Relaxed structures from a DFT study of C on As's site at the perfect screw dislocation in GaAs (F-43m)

They can include metastable forms and reference structures, such as a clean host or a free molecule. Learned potentials proposed many of the starting structures, and made any amorphous part.

The defect in the dipole's cell (As287CGa288, charge +1), relaxed in r2SCAN:
576
Lattice="21.2493 -19.6576 2.0034 20.655 19.6576 -2.0062 0 0 16.0337" pbc="T T T"
Ga 30.109 10.235 -0.979
As 27.781 9.463 -0.761
Ga 13.838 6.892 -0.675
As 13.841 9.349 -0.746
As 25.472 6.191 -0.571
Ga 16.155 10.183 -0.598
Ga 23.125 10.263 -0.573
As 16.152 12.64 -0.563
Ga 25.435 13.552 -0.599
As 18.511 6.128 -0.504
Ga 20.82 6.97 -0.49
As 20.811 9.424 -0.532
As 23.116 12.719 -0.511
Ga 18.463 13.479 -0.475
Ga 18.542 3.676 -0.359
As 18.437 15.933 -0.328
Ga 20.739 16.785 -0.299
Ga 40.725 0.404 0.025
As 20.66 19.234 -0.035
Ga 5.791 0.481 0.111
As 25.745 -3.606 0.4
Ga 14.125 -2.954 0.383
As 5.687 2.922 0.385
Ga 35.92 3.621 0.389
Ga 28.077 -2.766 0.485
As 33.567 2.761 0.54
Ga 8.003 3.694 0.621
As 11.857 -3.883 0.692
As 8.008 6.162 0.736
As 30.399 -6.936 0.845
Ga 11.814 -6.298 0.77
Ga 29.078 3.686 0.883
Ga 31.282 6.96 0.878
As 10.333 9.403 0.985
As 31.289 9.412 0.977
As 9.462 -6.969 1.115
As 28.979 6.14 1.148
Ga 10.328 6.939 1.065
Ga 32.699 -6.112 1.188
Ga 12.661 10.184 1.204
As 32.667 -3.603 1.272
As 12.729 2.785 1.332
Ga 26.62 10.274 1.283
As 15.017 6.094 1.374
Ga 24.301 7.003 1.436
As 17.323 9.383 1.424
As 24.297 9.457 1.415
As 26.62 12.735 1.359
Ga 14.977 13.46 1.423
Ga 7.044 -2.77 1.524
As 26.729 2.973 1.532
Ga 15.032 3.636 1.522
As 21.991 6.162 1.522
Ga 17.331 6.926 1.475
Ga 19.637 10.22 1.473
As 19.625 12.675 1.523
Ga 21.936 13.516 1.518
As 4.743 -3.645 1.581
Ga 35.015 -2.9 1.577
As 10.715 -0.569 1.659
As 19.712 2.855 1.683
Ga 22.011 3.709 1.664
As 21.9 15.968 1.676
As 34.84 -0.454 1.891
Ga 12.948 0.369 1.919
Ga 26.647 0.556 1.878
As 17.507 -0.451 2.027
As 24.402 -0.379 1.988
Ga 2.284 0.437 2.001
Ga 19.797 0.408 1.973
Ga 37.19 0.384 2
As 6.96 -0.334 2.094
As 19.997 -16.805 2.287
Ga 22.304 -15.953 2.306
As 22.213 -3.68 2.294
Ga 17.572 -2.903 2.277
Ga 24.517 -2.825 2.336
As 22.28 -13.498 2.443
As 19.926 -6.984 2.443
Ga 22.238 -6.138 2.45
As 15.272 -3.754 2.404
As 37.12 2.824 2.353
Ga 4.531 3.729 2.406
Ga 17.617 -12.744 2.484
Ga 24.593 -12.662 2.518
As 17.615 -10.286 2.539
As 24.591 -10.201 2.55
Ga 19.931 -9.442 2.491
Ga 15.28 -6.208 2.537
As 15.293 -13.581 2.582
As 26.91 -6.9 2.615
As 29.256 -3.617 2.646
Ga 10.614 -2.916 2.611
Ga 26.904 -9.362 2.684
As 9.176 3.013 2.724
Ga 32.503 3.602 2.727
Ga 12.965 -9.484 2.75
As 12.97 -7.034 2.769
Ga 29.239 -6.105 2.799
As 32.465 6.079 2.811
Ga 30.113 10.24 3.03
Ga 9.078 0.607 3.067
As 30.115 2.99 3.075
As 11.522 6.109 3.138
As 33.911 -7.013 3.185
Ga 8.292 -6.102 3.184
Ga 11.526 3.64 3.232
Ga 27.804 6.943 3.211
As 27.799 9.415 3.236
Ga 13.839 6.921 3.334
As 13.829 9.385 3.261
As 8.317 -3.632 3.359
Ga 31.544 -2.936 3.379
As 25.472 6.193 3.435
Ga 16.15 10.195 3.408
Ga 23.121 10.254 3.435
As 16.141 12.653 3.441
Ga 25.43 13.544 3.403
Ga 25.511 3.75 3.546
As 18.504 6.116 3.503
Ga 20.815 6.962 3.517
As 20.807 9.416 3.476
As 23.114 12.709 3.495
Ga 18.455 13.488 3.532
As 36.211 -3.74 3.557
Ga 3.548 -2.837 3.645
As 16.22 2.813 3.587
Ga 38.518 -2.897 3.689
As 23.206 2.897 3.675
Ga 18.53 3.661 3.651
As 18.424 15.944 3.679
Ga 20.728 16.793 3.712
Ga 29.85 0.752 3.829
As 38.444 -0.445 3.935
As 3.388 -0.397 3.987
As 20.972 -0.419 3.995
As 27.762 -0.382 3.972
Ga 16.267 0.374 3.97
Ga 40.743 0.406 3.993
Ga 23.248 0.452 3.96
As 20.636 19.242 3.984
As 13.94 -0.483 4.07
Ga 5.656 0.437 4.074
Ga 33.912 0.414 4.072
As 23.476 -16.772 4.285
Ga 18.796 -15.998 4.311
As 18.742 -3.725 4.295
Ga 21.041 -2.869 4.267
Ga 18.762 -6.18 4.441
As 25.683 -3.647 4.414
Ga 14.08 -2.928 4.389
As 5.707 2.906 4.395
Ga 35.992 3.645 4.448
As 18.789 -13.543 4.467
As 25.758 -13.474 4.529
Ga 21.106 -12.701 4.454
As 21.099 -10.243 4.498
Ga 23.414 -9.405 4.537
As 16.453 -7.024 4.527
As 23.405 -6.945 4.481
Ga 27.997 -2.837 4.529
As 31.709 -0.601 4.499
Ga 14.133 -12.77 4.637
Ga 16.453 -9.479 4.561
Ga 25.719 -6.111 4.578
Ga 28.072 -12.658 4.701
As 14.141 -10.317 4.706
As 28.073 -10.203 4.71
As 11.747 -3.667 4.677
As 33.683 2.806 4.654
Ga 7.996 3.83 4.682
Ga 11.76 -6.153 4.769
As 7.985 6.253 4.76
Ga 30.4 -9.431 4.94
As 30.411 -6.972 4.862
Ga 31.302 6.927 4.887
As 10.337 9.41 4.998
As 31.29 9.389 4.974
As 9.452 -6.954 5.131
Ga 10.332 6.951 5.073
Ga 32.764 -6.305 5.196
As 28.974 6.152 5.204
As 32.811 -3.883 5.287
Ga 28.936 3.703 5.306
Ga 12.665 10.178 5.251
Ga 26.617 10.259 5.272
As 12.724 2.735 5.371
As 15.011 6.079 5.379
As 17.321 9.38 5.427
As 24.296 9.448 5.421
As 26.608 12.718 5.36
Ga 14.984 13.446 5.449
Ga 7.063 -2.813 5.499
Ga 15.031 3.612 5.539
As 21.99 6.159 5.528
Ga 17.327 6.92 5.483
Ga 24.299 6.995 5.453
Ga 19.636 10.22 5.479
As 19.627 12.677 5.526
Ga 21.941 13.52 5.522
As 4.749 -3.66 5.581
Ga 35.085 -2.947 5.589
As 26.629 2.917 5.584
Ga 9.042 0.553 5.675
As 19.721 2.855 5.684
Ga 22.026 3.707 5.665
As 21.91 15.976 5.677
As 35.147 -0.498 5.932
Ga 19.788 0.406 5.948
As 17.506 -0.458 5.972
As 6.833 -0.392 6.025
As 24.373 -0.393 6.015
Ga 2.278 0.438 6.044
Ga 37.392 0.386 6.014
Ga 26.637 0.486 5.96
Ga 12.856 0.328 6.134
As 19.987 -16.805 6.281
Ga 22.297 -15.962 6.303
As 22.198 -3.688 6.312
Ga 17.563 -2.907 6.271
As 22.279 -13.507 6.448
As 15.265 -3.761 6.384
Ga 24.496 -2.836 6.363
As 37.195 2.817 6.382
Ga 4.524 3.726 6.387
Ga 17.628 -12.731 6.499
Ga 24.592 -12.668 6.527
Ga 19.934 -9.439 6.504
As 19.923 -6.984 6.458
Ga 15.278 -6.215 6.532
Ga 22.232 -6.143 6.464
As 15.313 -13.561 6.606
As 17.62 -10.276 6.554
As 24.583 -10.213 6.557
As 26.894 -6.938 6.619
As 29.229 -3.679 6.635
Ga 12.962 -9.485 6.727
Ga 26.901 -9.397 6.687
As 12.961 -7.031 6.716
As 9.17 2.868 6.656
Ga 29.216 -6.141 6.799
Ga 10.612 -3.018 6.824
Ga 32.433 3.647 6.789
As 32.462 6.107 6.846
As 31.688 -0.641 7.03
Ga 30.113 10.225 7.036
As 10.7 -0.592 7.084
As 11.507 6.102 7.142
Ga 8.271 -6.114 7.202
Ga 31.575 -3.069 7.199
Ga 11.48 3.638 7.207
Ga 27.776 7.002 7.235
As 27.784 9.449 7.244
As 33.916 -7.026 7.266
As 30.121 2.86 7.298
Ga 13.838 6.891 7.343
As 13.84 9.347 7.275
As 8.274 -3.656 7.399
As 25.466 6.184 7.449
Ga 16.155 10.179 7.42
Ga 23.127 10.261 7.443
Ga 25.437 13.544 7.412
As 18.513 6.127 7.512
Ga 20.824 6.967 7.527
As 20.812 9.422 7.484
As 16.152 12.636 7.456
As 23.116 12.717 7.504
Ga 18.463 13.478 7.542
As 36.221 -3.759 7.601
Ga 3.562 -2.828 7.646
As 16.251 2.82 7.604
Ga 25.48 3.736 7.61
Ga 38.521 -2.905 7.716
As 23.179 2.89 7.699
Ga 18.552 3.674 7.66
As 18.439 15.932 7.691
Ga 20.74 16.786 7.719
Ga 33.851 0.342 7.878
As 38.464 -0.458 8.009
As 3.484 -0.384 8.001
As 20.918 -0.419 8.007
As 27.779 -0.395 7.991
Ga 16.436 0.383 7.974
Ga 23.201 0.444 7.975
Ga 40.743 0.406 8.035
As 20.662 19.235 7.985
As 14.194 -0.503 8.058
Ga 5.789 0.481 8.127
As 23.464 -16.769 8.295
Ga 18.839 -15.986 8.333
As 18.719 -3.721 8.303
Ga 21.017 -2.868 8.276
Ga 29.984 0.565 8.332
As 25.689 -3.664 8.419
Ga 14.127 -2.955 8.399
As 5.684 2.921 8.401
Ga 35.981 3.612 8.444
As 18.805 -13.536 8.478
As 25.759 -13.475 8.541
Ga 21.115 -12.697 8.463
As 21.104 -10.243 8.507
Ga 23.416 -9.407 8.548
As 16.439 -7.015 8.538
As 23.405 -6.951 8.491
Ga 18.749 -6.176 8.451
Ga 27.997 -2.817 8.513
Ga 16.446 -9.471 8.573
Ga 25.718 -6.119 8.582
As 33.673 2.737 8.62
Ga 8.001 3.693 8.638
Ga 14.134 -12.746 8.652
Ga 28.067 -12.639 8.746
As 14.124 -10.284 8.717
As 28.072 -10.188 8.737
As 11.857 -3.884 8.708
Ga 11.814 -6.3 8.786
As 8.006 6.16 8.754
As 30.404 -6.958 8.87
Ga 31.293 6.955 8.921
Ga 30.406 -9.424 8.955
As 10.334 9.398 9.007
As 31.294 9.411 8.993
As 9.463 -6.977 9.129
Ga 10.327 6.935 9.084
Ga 32.719 -6.179 9.224
As 28.949 6.242 9.216
Ga 12.664 10.171 9.236
As 32.721 -3.702 9.32
As 12.73 2.785 9.349
Ga 28.959 3.822 9.325
Ga 26.622 10.267 9.298
As 15.018 6.094 9.393
As 17.324 9.382 9.442
As 24.299 9.454 9.432
As 26.622 12.73 9.371
Ga 14.982 13.447 9.449
Ga 7.042 -2.771 9.54
Ga 15.034 3.635 9.539
As 21.993 6.16 9.542
Ga 17.333 6.925 9.493
Ga 24.303 7.001 9.464
Ga 19.638 10.219 9.489
As 19.625 12.674 9.541
Ga 21.936 13.515 9.535
As 4.743 -3.65 9.595
Ga 35.047 -2.931 9.6
As 26.672 2.906 9.597
As 10.717 -0.57 9.675
As 19.724 2.856 9.706
Ga 22.028 3.707 9.695
As 21.899 15.968 9.695
As 34.935 -0.487 9.913
Ga 12.951 0.369 9.936
Ga 26.613 0.444 9.944
As 17.505 -0.45 10.05
As 24.347 -0.395 10.016
Ga 2.285 0.438 10.02
Ga 19.795 0.41 10.004
Ga 37.248 0.382 10.013
As 6.958 -0.335 10.111
As 20.002 -16.804 10.308
Ga 22.307 -15.953 10.324
As 22.191 -3.692 10.312
Ga 17.573 -2.901 10.298
As 15.273 -3.751 10.423
Ga 24.487 -2.836 10.353
As 37.155 2.816 10.406
Ga 4.532 3.73 10.425
As 22.28 -13.499 10.461
Ga 17.624 -12.742 10.506
Ga 24.592 -12.664 10.536
Ga 19.931 -9.445 10.51
As 19.92 -6.988 10.462
Ga 22.228 -6.146 10.468
As 15.308 -13.583 10.606
As 17.618 -10.285 10.558
As 24.589 -10.205 10.568
As 26.906 -6.909 10.629
Ga 15.282 -6.204 10.557
As 29.261 -3.629 10.637
Ga 10.615 -2.916 10.627
Ga 26.902 -9.367 10.702
As 9.176 3.012 10.74
Ga 12.968 -9.476 10.773
As 12.971 -7.027 10.788
Ga 29.233 -6.102 10.809
Ga 32.481 3.626 10.778
Ga 30.036 0.648 10.912
As 32.475 6.098 10.852
Ga 30.113 10.249 11.047
Ga 9.077 0.605 11.082
As 33.918 -7.032 11.232
Ga 8.293 -6.104 11.197
Ga 11.525 3.64 11.249
As 11.522 6.108 11.156
As 30.132 3.038 11.317
Ga 27.786 6.995 11.279
As 13.831 9.381 11.29
As 27.79 9.452 11.277
As 8.317 -3.633 11.374
Ga 31.569 -2.939 11.352
Ga 13.841 6.918 11.356
Ga 16.152 10.192 11.43
Ga 25.431 13.542 11.417
As 18.505 6.117 11.521
As 25.47 6.192 11.461
Ga 20.816 6.962 11.535
As 20.809 9.416 11.492
Ga 23.123 10.255 11.453
As 16.143 12.649 11.468
As 23.115 12.709 11.511
As 36.222 -3.755 11.59
As 16.221 2.813 11.604
Ga 25.528 3.743 11.598
Ga 18.456 13.486 11.553
Ga 38.524 -2.902 11.714
Ga 3.548 -2.839 11.66
As 23.218 2.898 11.719
Ga 18.531 3.662 11.668
As 18.424 15.941 11.705
Ga 20.727 16.792 11.734
As 27.932 -0.313 11.928
As 38.456 -0.451 11.968
As 3.387 -0.398 12.006
As 20.976 -0.417 12.029
Ga 16.267 0.375 11.991
Ga 33.953 0.427 12.029
Ga 40.75 0.405 12.02
Ga 23.253 0.453 11.999
As 20.634 19.24 12.013
As 13.94 -0.482 12.089
Ga 5.655 0.437 12.092
As 31.737 -0.57 12.19
As 23.478 -16.771 12.304
Ga 18.815 -15.997 12.345
As 18.744 -3.723 12.317
Ga 21.042 -2.867 12.29
As 25.689 -3.636 12.413
Ga 14.081 -2.926 12.408
As 5.708 2.907 12.412
As 18.796 -13.542 12.49
As 25.759 -13.473 12.547
Ga 21.109 -12.698 12.475
As 21.102 -10.24 12.517
As 16.456 -7.02 12.546
As 23.409 -6.94 12.497
Ga 18.764 -6.177 12.461
Ga 27.981 -2.752 12.461
Ga 35.933 3.619 12.476
Ga 16.457 -9.475 12.58
Ga 23.416 -9.4 12.555
Ga 25.722 -6.098 12.585
Ga 14.139 -12.762 12.655
Ga 28.073 -12.655 12.72
As 14.147 -10.31 12.725
As 28.074 -10.2 12.729
As 11.747 -3.663 12.695
As 33.622 2.781 12.714
Ga 7.997 3.831 12.699
Ga 11.762 -6.148 12.788
As 7.987 6.255 12.777
As 30.407 -6.963 12.875
Ga 31.276 6.954 12.918
Ga 30.399 -9.423 12.958
As 10.336 9.417 13.015
As 31.29 9.409 12.993
As 9.453 -6.947 13.147
Ga 10.332 6.955 13.09
Ga 32.753 -6.281 13.225
As 28.968 6.16 13.245
As 32.791 -3.854 13.305
Ga 12.661 10.191 13.272
Ga 26.609 10.281 13.305
As 12.722 2.735 13.388
As 15.013 6.076 13.398
As 17.323 9.379 13.446
As 24.293 9.453 13.441
As 26.605 12.733 13.385
Ga 7.064 -2.813 13.514
As 21.988 6.162 13.548
Ga 17.327 6.92 13.5
Ga 24.298 7 13.473
Ga 19.638 10.219 13.496
As 19.63 12.676 13.544
Ga 14.978 13.455 13.469
Ga 21.944 13.52 13.54
As 4.75 -3.661 13.596
Ga 35.072 -2.947 13.604
As 26.706 2.955 13.629
Ga 15.029 3.611 13.556
Ga 29.072 3.707 13.556
Ga 9.042 0.554 13.692
As 19.714 2.855 13.704
Ga 22.014 3.71 13.684
As 21.913 15.975 13.695
As 35.128 -0.497 13.932
Ga 26.74 0.52 13.901
As 17.508 -0.457 13.995
As 6.834 -0.392 14.041
As 24.457 -0.373 14.025
Ga 19.789 0.407 13.974
Ga 37.376 0.383 14.039
Ga 2.277 0.437 14.066
Ga 12.853 0.329 14.152
As 20 -16.806 14.311
Ga 22.305 -15.959 14.327
As 22.222 -3.674 14.33
Ga 17.565 -2.906 14.291
As 15.267 -3.76 14.403
Ga 24.527 -2.815 14.37
As 37.178 2.816 14.395
Ga 4.528 3.728 14.406
As 22.284 -13.503 14.468
Ga 17.62 -12.737 14.518
Ga 24.595 -12.663 14.546
Ga 19.935 -9.437 14.522
As 19.931 -6.979 14.476
Ga 22.243 -6.132 14.481
As 15.304 -13.58 14.622
As 17.62 -10.28 14.572
As 24.587 -10.206 14.574
As 26.896 -6.924 14.629
Ga 15.279 -6.213 14.551
As 29.202 -3.651 14.596
Ga 12.962 -9.48 14.744
Ga 26.903 -9.386 14.704
As 12.963 -7.027 14.735
As 31.621 -0.507 14.716
As 9.171 2.868 14.672
Ga 29.213 -6.116 14.806
Ga 10.613 -3.016 14.842
Ga 32.016 3.607 14.921
As 32.408 6.063 14.861
As 10.699 -0.591 15.101
Ga 8.271 -6.109 15.22
Ga 31.501 -2.958 15.151
C 30.059 3.018 15.201
Ga 11.48 3.639 15.223
As 11.507 6.103 15.157
As 33.907 -7.008 15.288
Ga 29.856 1.074 15.324
Ga 27.788 7.019 15.251
As 8.274 -3.652 15.416
As 36.204 -3.748 15.623
As 16.245 2.819 15.62
Ga 25.468 3.738 15.6
Ga 38.509 -2.904 15.736
Ga 3.564 -2.829 15.663
As 23.173 2.894 15.712
Ga 33.778 0.372 15.832
As 38.438 -0.458 16.039
As 3.487 -0.385 16.019
As 20.948 -0.416 16.019
As 27.939 -0.28 16.023
Ga 16.431 0.383 15.991
Ga 23.242 0.449 15.976
As 14.191 -0.504 16.075
As 23.47 -16.769 16.316
As 18.728 -3.721 16.32
Ga 21.03 -2.865 16.291
Ga 18.827 -15.985 16.351
As 18.805 -13.534 16.494
Ga 21.118 -12.691 16.479
As 21.112 -10.233 16.524
As 23.428 -6.926 16.507
Ga 18.749 -6.179 16.467
As 25.762 -13.472 16.558
Ga 16.432 -9.486 16.587
Ga 23.427 -9.389 16.564
As 16.436 -7.024 16.554
Ga 25.747 -6.081 16.596
Ga 14.097 -12.787 16.659
As 14.107 -10.313 16.73
Ga 28.07 -12.632 16.763
As 28.075 -10.179 16.752
Ga 30.407 -9.409 16.969
